Relaxed structures: P43212 Cu2S(100) on F-43m GaAs(110)

1 cell of Cu2S(100) on 2 of GaAs(110), with [010] along [1-10]; the film is strained by +1.7% and +0.7% in the plane and −1.7% along its normal. The learned potential PET-MAD placed the film on the substrate, for up to three pairs of terminations. DFT then relaxed up to 6 Å on each side of the interface, with the rest of the substrate held and the rest of the film rigid, and the same atoms of each slab alone.

The interface (24 As, 48 Cu, 24 Ga and 24 S atoms), relaxed in r2SCAN+rVV10:
120
Lattice="3.9949 0 0 0 11.2994 0 0 0 61.44" pbc="T T F"
As 3.987 1.229 6.765
As 3.987 6.878 6.765
Ga 1.99 2.421 7.434
Ga 1.99 8.071 7.434
Ga 3.994 0.015 8.918
Ga 3.994 5.665 8.918
As 1.995 4.246 9.018
As 1.995 9.896 9.018
As 3.994 1.387 10.984
Ga 1.997 2.811 11.015
As 3.994 7.037 10.984
Ga 1.997 8.46 11.015
Ga 0 0 12.997
As 1.998 4.237 12.997
Ga 0 5.65 12.997
As 1.998 9.887 12.997
As 0 1.412 14.995
Ga 1.998 2.825 14.995
As 0 7.062 14.995
Ga 1.998 8.475 14.995
Ga 0 0 16.992
As 1.998 4.237 16.992
Ga 0 5.65 16.992
As 1.998 9.887 16.992
As 0 1.412 18.99
Ga 1.998 2.825 18.99
As 0 7.062 18.99
Ga 1.998 8.475 18.99
Ga 0 0 20.987
As 1.998 4.237 20.987
Ga 0 5.65 20.987
As 1.998 9.887 20.987
As 0 1.412 22.985
Ga 1.998 2.825 22.985
As 0 7.062 22.985
Ga 1.998 8.475 22.985
Ga 3.991 0.003 24.965
As 1.999 4.213 25.011
Ga 0.002 5.636 24.975
As 1.994 9.892 24.98
As 3.984 1.432 26.979
As 0 7.073 26.955
Ga 2.001 8.469 26.973
Ga 1.979 2.867 27.093
Ga 0.027 10.921 28.557
Ga 3.962 5.481 28.799
As 2.026 9.706 29.133
As 1.975 4.13 29.175
S 0.053 6.882 30.857
Cu 2.035 8.017 30.856
Cu 1.304 5.11 31.426
Cu 0.106 8.666 32.542
S 2.086 9.778 32.681
S 2.285 3.85 32.922
Cu 3.343 5.943 32.873
Cu 0.302 3.062 33.492
Cu 0.692 11.209 33.541
Cu 2.179 7.897 34.132
Cu 1.58 5.061 34.708
S 0.189 6.897 34.838
Cu 2.728 10.371 34.8
S 3.737 1.294 34.916
Cu 1.716 2.289 35.456
Cu 3.979 8.679 36.281
Cu 0.675 0.325 36.823
S 1.998 4.118 36.802
Cu 3.326 5.962 36.795
S 1.985 9.764 36.809
Cu 3.98 3.173 37.442
Cu 1.992 7.883 38.111
Cu 2.673 10.749 38.746
S 3.985 1.308 38.761
Cu 1.306 5.096 38.766
S 0.006 6.958 38.758
Cu 2.003 2.243 39.404
Cu 3.994 8.832 40.068
Cu 0.675 0.325 40.725
S 1.998 4.118 40.703
Cu 3.326 5.962 40.696
S 1.985 9.764 40.711
Cu 3.98 3.173 41.343
Cu 1.992 7.883 42.013
Cu 2.673 10.749 42.648
S 3.985 1.308 42.663
Cu 1.306 5.096 42.667
S 0.006 6.958 42.66
Cu 2.003 2.243 43.305
Cu 3.994 8.832 43.969
Cu 0.675 0.325 44.626
S 1.998 4.118 44.605
Cu 3.326 5.962 44.598
S 1.985 9.764 44.612
Cu 3.98 3.173 45.245
Cu 1.992 7.883 45.914
Cu 2.673 10.749 46.549
S 3.985 1.308 46.565
Cu 1.306 5.096 46.569
S 0.006 6.958 46.561
Cu 2.003 2.243 47.206
Cu 3.994 8.832 47.871
Cu 0.675 0.325 48.528
S 1.998 4.118 48.507
Cu 3.326 5.962 48.499
S 1.985 9.764 48.514
Cu 0.052 3.082 49
Cu 1.941 7.859 49.816
S 3.525 1.391 50.435
Cu 1.314 4.998 50.4
S 3.941 6.949 50.493
Cu 2.393 10.669 50.56
Cu 1.454 2.413 51.269
Cu 3.663 8.822 51.761
Cu 3.396 5.298 51.934
Cu 0.52 0.138 52.027
S 1.675 9.501 52.496
S 1.502 4.318 52.585
Cu 3.376 2.956 52.933
Cu 2.576 11.121 53.571
Cu 1.347 1.942 53.953
S 3.367 1.458 54.714

The strained slab of P43212 Cu2S(100) alone (48 Cu and 24 S atoms), relaxed in r2SCAN+rVV10:
72
Lattice="3.9949 0 0 0 11.2994 0 0 0 38.4" pbc="T T F"
S 0.429 7.216 7.05
Cu 2.457 7.81 7.823
Cu 1.19 5.603 8.252
S 1.87 9.955 9.182
Cu 0.46 7.868 9.258
S 1.942 3.962 9.433
Cu 3.179 5.825 9.925
Cu 3.901 10.596 9.953
Cu 3.953 3.224 10.21
Cu 2.448 8.298 10.619
S 3.683 1.278 11.369
Cu 1.295 5.037 11.412
Cu 1.951 10.837 11.389
S 0.18 7.114 11.546
Cu 1.675 2.229 12.025
Cu 3.907 9.295 12.432
Cu 0.606 0.336 13.41
S 1.929 4.129 13.389
Cu 3.256 5.973 13.381
S 1.915 9.775 13.396
Cu 3.911 3.184 14.028
Cu 1.923 7.895 14.698
S 3.916 1.319 15.348
S 3.931 6.97 15.345
Cu 2.603 10.76 15.333
Cu 1.237 5.108 15.353
Cu 1.933 2.255 15.99
Cu 3.925 8.843 16.655
Cu 0.606 0.336 17.312
S 1.929 4.129 17.29
Cu 3.256 5.973 17.283
S 1.915 9.775 17.297
Cu 3.911 3.184 17.93
Cu 1.923 7.895 18.6
S 3.916 1.319 19.25
S 3.931 6.97 19.246
Cu 2.603 10.76 19.235
Cu 1.237 5.108 19.254
Cu 1.933 2.255 19.892
Cu 3.925 8.843 20.556
Cu 0.606 0.336 21.213
S 1.929 4.129 21.192
Cu 3.256 5.973 21.184
S 1.915 9.775 21.199
Cu 3.911 3.184 21.831
Cu 1.923 7.895 22.501
S 3.931 6.97 23.148
Cu 2.603 10.76 23.136
S 3.916 1.319 23.151
Cu 1.237 5.108 23.156
Cu 1.933 2.255 23.793
Cu 3.925 8.843 24.458
Cu 0.606 0.336 25.115
S 1.929 4.129 25.093
Cu 3.256 5.973 25.086
S 1.915 9.775 25.1
Cu 3.977 3.093 25.587
Cu 1.872 7.871 26.403
S 3.456 1.402 27.022
Cu 1.244 5.009 26.987
S 3.872 6.96 27.08
Cu 2.323 10.681 27.147
Cu 1.384 2.425 27.856
Cu 3.594 8.834 28.347
Cu 3.327 5.309 28.521
Cu 0.45 0.15 28.614
S 1.605 9.512 29.083
S 1.432 4.329 29.172
Cu 3.306 2.968 29.52
Cu 2.506 11.132 30.157
Cu 1.278 1.953 30.54
S 3.297 1.469 31.301
